Relaxed crystal structures

V3W6Mo2 (C2/m), relaxed in r2SCAN:
{"group": "C2/m", "cell": {"a": 27.987, "b": 4.391, "c": 2.714, "beta": 93.73}, "sites": [["V", "2a", 0, 0, 0], ["V", "4i", 0.1817, 0, 0.4536], ["W", "4i", 0.0909, 0, 0.7234], ["W", "4i", 0.2725, 0, 0.1828], ["W", "4i", 0.3627, 0, 0.9064], ["Mo", "4i", 0.4553, 0, 0.6369]]}

VMo3N4 (P63mc), relaxed in r2SCAN:
{"group": "P6_3mc", "cell": {"a": 5.736, "c": 5.504}, "sites": [["V", "2a", 0, 0, 0], ["Mo", "6c", 0.4858, 0.5142, -0.0007], ["N", "2b", "1/3", "2/3", 0.2744], ["N", "6c", 0.1626, 0.8374, 0.7429]]}

Ti3VMoC5 (R3m), relaxed in r2SCAN:
{"group": "R3m", "cell": {"a": 3.028, "c": 37.342}, "sites": [["V", "3a", 0, 0, 0], ["Ti", "3a", 0, 0, 0.2014], ["Ti", "3a", 0, 0, 0.3984], ["Ti", "3a", 0, 0, 0.6021], ["Mo", "3a", 0, 0, 0.8], ["C", "3a", 0, 0, 0.0989], ["C", "3a", 0, 0, 0.3021], ["C", "3a", 0, 0, 0.5007], ["C", "3a", 0, 0, 0.6984], ["C", "3a", 0, 0, 0.9012]]}

Ta2VMoC4 (P63/mmc), relaxed in r2SCAN:
{"group": "P6_3/mmc", "cell": {"a": 3.08, "c": 20.283}, "sites": [["V", "2a", 0, 0, 0], ["Ta", "4f", "2/3", "1/3", 0.1188], ["Mo", "2c", "1/3", "2/3", 0.25], ["C", "4f", "1/3", "2/3", 0.0591], ["C", "4e", 0, 0, 0.186]]}

LiVMoN3 (P63mc), relaxed in r2SCAN:
{"group": "P6_3mc", "cell": {"a": 2.836, "c": 15.77}, "sites": [["Li", "2a", 0, 0, 0], ["Mo", "2b", "2/3", "1/3", 0.1644], ["V", "2b", "2/3", "1/3", 0.3407], ["N", "2b", "1/3", "2/3", 0.0859], ["N", "2b", "1/3", "2/3", 0.2508], ["N", "2b", "1/3", "2/3", 0.407]]}

VMoH4 (P4/mmm), relaxed in r2SCAN:
{"group": "P4/mmm", "cell": {"a": 3.07, "c": 4.353}, "sites": [["V", "1a", 0, 0, 0], ["Mo", "1d", 0.5, 0.5, 0.5], ["H", "4i", 0, 0.5, 0.2466]]}

TiVMoB6 (P6mm), relaxed in r2SCAN:
{"group": "P6mm", "cell": {"a": 3.029, "c": 9.417}, "sites": [["Ti", "1a", 0, 0, 0], ["V", "1a", 0, 0, 0.3349], ["Mo", "1a", 0, 0, 0.6574], ["B", "2b", "1/3", "2/3", 0.1701], ["B", "2b", "1/3", "2/3", 0.4871], ["B", "2b", "1/3", "2/3", 0.8346]]}

Ti2VMo2C4 (P-3m1), relaxed in PBEsol:
{"group": "P-3m1", "cell": {"a": 2.983, "c": 12.095}, "sites": [["V", "1a", 0, 0, 0], ["Ti", "2d", "1/3", "2/3", 0.2008], ["Mo", "2d", "2/3", "1/3", 0.4033], ["C", "2d", "2/3", "1/3", 0.0966], ["C", "2c", 0, 0, 0.3063]]}

Sc2VMoC4 (R-3m), relaxed in r2SCAN:
{"group": "R-3m", "cell": {"a": 3.094, "c": 31.205}, "sites": [["V", "3a", 0, 0, 0], ["Mo", "3b", 0, 0, 0.5], ["Sc", "6c", 0, 0, 0.2514], ["C", "6c", 0, 0, 0.1272], ["C", "6c", 0, 0, 0.3697]]}

Sc2VMoC4 (P-6m2), relaxed in r2SCAN:
{"group": "P-6m2", "cell": {"a": 3.196, "c": 9.834}, "sites": [["Sc", "2g", 0, 0, 0.245], ["V", "1c", "1/3", "2/3", 0], ["Mo", "1f", "2/3", "1/3", 0.5], ["C", "2h", "1/3", "2/3", 0.3759], ["C", "2i", "2/3", "1/3", 0.0811]]}

Sc2VMoC4 (P63/mmc), relaxed in r2SCAN:
{"group": "P6_3/mmc", "cell": {"a": 3.213, "c": 19.489}, "sites": [["Mo", "2a", 0, 0, 0], ["Sc", "4f", "2/3", "1/3", 0.127], ["V", "2c", "1/3", "2/3", 0.25], ["C", "4f", "1/3", "2/3", 0.0617], ["C", "4e", 0, 0, 0.2094]]}

Sc2VMoC4 (P63/mmc), relaxed in PBEsol:
{"group": "P6_3/mmc", "cell": {"a": 3.19, "c": 19.309}, "sites": [["Mo", "2a", 0, 0, 0], ["Sc", "4f", "2/3", "1/3", 0.1274], ["V", "2c", "1/3", "2/3", 0.25], ["C", "4f", "1/3", "2/3", 0.0616], ["C", "4e", 0, 0, 0.2088]]}

CaSc3V2Mo2C8 (P3m1), relaxed in PBEsol:
{"group": "P3m1", "cell": {"a": 3.195, "c": 19.853}, "sites": [["Mo", "1a", 0, 0, 0], ["C", "1b", "1/3", "2/3", 0.0594], ["Ca", "1c", "2/3", "1/3", 0.1381], ["C", "1a", 0, 0, 0.2319], ["V", "1b", "1/3", "2/3", 0.2705], ["C", "1a", 0, 0, 0.3116], ["Sc", "1c", "2/3", "1/3", 0.3899], ["C", "1b", "1/3", "2/3", 0.4541], ["Mo", "1a", 0, 0, 0.514], ["C", "1c", "2/3", "1/3", 0.5738], ["Sc", "1b", "1/3", "2/3", 0.6375], ["C", "1a", 0, 0, 0.717], ["V", "1c", "2/3", "1/3", 0.7567], ["C", "1a", 0, 0, 0.797], ["Sc", "1b", "1/3", "2/3", 0.8755], ["C", "1c", "2/3", "1/3", 0.9405]]}

Sc2VMoC4 (R-3m), relaxed in r2SCAN:
{"group": "R-3m", "cell": {"a": 3.199, "c": 58.798}, "sites": [["Sc", "3a", 0, 0, 0], ["Sc", "3b", 0, 0, 0.5], ["Sc", "6c", 0, 0, 0.08], ["V", "6c", 0, 0, 0.3726], ["Mo", "6c", 0, 0, 0.2111], ["C", "6c", 0, 0, 0.308], ["C", "6c", 0, 0, 0.2806], ["C", "6c", 0, 0, 0.4353], ["C", "6c", 0, 0, 0.1431]]}

LuScVMoC4 (P-6m2), relaxed in PBEsol:
{"group": "P-6m2", "cell": {"a": 3.221, "c": 19.603}, "sites": [["V", "1c", "1/3", "2/3", 0], ["V", "1f", "2/3", "1/3", 0.5], ["Lu", "2i", "2/3", "1/3", 0.1254], ["Mo", "2g", 0, 0, 0.2557], ["Sc", "2h", "1/3", "2/3", 0.3798], ["C", "2g", 0, 0, 0.0404], ["C", "2h", "1/3", "2/3", 0.1952], ["C", "2i", "2/3", "1/3", 0.3156], ["C", "2g", 0, 0, 0.4598]]}

Ti2VMoC4 (P63/mmc), relaxed in r2SCAN:
{"group": "P6_3/mmc", "cell": {"a": 3, "c": 20.079}, "sites": [["V", "2a", 0, 0, 0], ["Ti", "4f", "2/3", "1/3", 0.1219], ["Mo", "2c", "1/3", "2/3", 0.25], ["C", "4f", "1/3", "2/3", 0.0592], ["C", "4e", 0, 0, 0.1856]]}
